Relaxed structures: R3m Sb2TeSe2(0001) on P63/mmc MoTe2(0001)

3 cells of Sb2TeSe2(0001) on 4 of MoTe2(0001), with [1-100] along [11-20]; the film is strained by −0.5% and −0.5% in the plane and +0.8% along its normal. The learned potential PET-MAD placed the film on the substrate, for up to three pairs of terminations. DFT then relaxed up to 6 Å on each side of the interface, with the rest of the substrate held and the rest of the film rigid, and the same atoms of each slab alone.

The interface (16 Mo, 18 Sb, 18 Se and 41 Te atoms), relaxed in r2SCAN+rVV10:
93
Lattice="7.0916 0 0 -3.5458 6.1415 0 0 0 69.12" pbc="T T F"
Te 1.768 1.024 6.847
Te 5.314 1.024 6.847
Te -0.005 4.094 6.847
Te 3.541 4.094 6.847
Mo -0.007 2.048 8.637
Mo 3.539 2.048 8.637
Mo -1.78 5.119 8.637
Mo 1.766 5.119 8.637
Te 1.767 1.024 10.431
Te 5.313 1.024 10.431
Te -0.006 4.094 10.431
Te 3.54 4.094 10.431
Te 0 2.047 13.909
Te 3.546 2.047 13.909
Te -1.773 5.118 13.909
Te 1.773 5.118 13.909
Mo 1.773 1.024 15.704
Mo 5.319 1.024 15.704
Mo 0 4.094 15.704
Mo 3.546 4.094 15.704
Te 0 2.047 17.499
Te 3.546 2.047 17.499
Te -1.773 5.118 17.499
Te 1.773 5.118 17.499
Te 1.773 1.024 21.028
Te 5.319 1.024 21.028
Te 0 4.094 21.028
Te 3.546 4.094 21.028
Mo 0 2.047 22.824
Mo 3.546 2.047 22.824
Mo -1.773 5.118 22.824
Mo 1.773 5.118 22.824
Te 1.773 1.024 24.619
Te 5.319 1.024 24.619
Te 0 4.094 24.619
Te 3.546 4.094 24.619
Te 3.56 2.044 28.091
Te 0.013 2.06 28.09
Te -1.768 5.121 28.089
Te 1.787 5.121 28.089
Mo 1.781 1.025 29.88
Mo 5.341 1.023 29.882
Mo 0.01 4.112 29.884
Mo 3.554 4.091 29.884
Te 3.563 2.033 31.663
Te 0.016 2.068 31.668
Te -1.775 5.122 31.677
Te 1.789 5.121 31.685
Te -0.278 0.924 35.33
Te 3.269 3.018 35.333
Te -0.248 5.036 35.321
Sb 2.099 0.944 37.104
Sb -1.448 2.997 37.103
Sb 2.097 5.041 37.115
Se 4.453 0.958 38.946
Se 0.911 2.98 38.944
Se -2.618 5.041 38.939
Sb -0.264 0.945 40.785
Sb 3.282 2.992 40.785
Sb -0.264 5.04 40.785
Se 2.097 0.946 42.303
Se -1.449 2.993 42.303
Se 2.097 5.04 42.303
Te 4.464 0.944 45.326
Te 0.918 2.991 45.326
Te -2.628 5.038 45.326
Sb -0.265 0.943 47.103
Sb 3.281 2.99 47.103
Sb -0.265 5.037 47.103
Se 2.099 0.944 48.964
Se -1.447 2.991 48.964
Se 2.099 5.038 48.964
Sb 4.464 0.945 50.783
Sb 0.918 2.992 50.783
Sb -2.627 5.04 50.783
Se -0.267 0.946 52.301
Se 3.279 2.993 52.301
Se -0.267 5.04 52.301
Te 2.1 0.944 55.325
Te -1.446 2.991 55.325
Te 2.1 5.038 55.325
Sb 4.463 0.943 57.102
Sb 0.917 2.99 57.102
Sb -2.629 5.037 57.102
Se -0.259 0.946 58.96
Se 3.287 2.994 58.96
Se -0.259 5.041 58.96
Sb 2.104 0.943 60.8
Sb -1.442 2.99 60.8
Sb 2.104 5.037 60.8
Se 4.467 0.945 62.306
Se 0.921 2.992 62.306
Se -2.625 5.039 62.306

The strained slab of R3m Sb2TeSe2(0001) alone (18 Sb, 18 Se and 9 Te atoms), relaxed in r2SCAN+rVV10:
45
Lattice="7.0916 0 0 -3.5458 6.1415 0 0 0 40.32" pbc="T T F"
Te -0.264 0.946 6.668
Te 3.28 2.993 6.668
Te -0.265 5.04 6.668
Sb 2.1 0.946 8.444
Sb -1.447 2.994 8.442
Sb 2.099 5.041 8.442
Se 4.464 0.946 10.284
Se 0.917 2.993 10.284
Se -2.628 5.04 10.284
Sb -0.261 0.944 12.127
Sb 3.285 2.991 12.127
Sb -0.261 5.039 12.127
Se 2.1 0.945 13.645
Se -1.446 2.992 13.645
Se 2.1 5.04 13.645
Te 4.467 0.943 16.668
Te 0.921 2.99 16.668
Te -2.625 5.037 16.668
Sb -0.262 0.942 18.445
Sb 3.284 2.989 18.445
Sb -0.262 5.036 18.445
Se 2.102 0.943 20.306
Se -1.444 2.99 20.306
Se 2.102 5.037 20.306
Sb 4.467 0.944 22.125
Sb 0.921 2.991 22.125
Sb -2.625 5.039 22.125
Se -0.264 0.945 23.644
Se 3.282 2.992 23.644
Se -0.264 5.04 23.644
Te 2.103 0.943 26.667
Te -1.443 2.99 26.667
Te 2.103 5.037 26.667
Sb 4.466 0.942 28.444
Sb 0.92 2.989 28.444
Sb -2.626 5.036 28.444
Se -0.256 0.946 30.302
Se 3.29 2.993 30.302
Se -0.256 5.04 30.302
Sb 2.107 0.942 32.142
Sb -1.439 2.989 32.142
Sb 2.107 5.036 32.142
Se 4.47 0.944 33.648
Se 0.924 2.991 33.648
Se -2.622 5.038 33.648
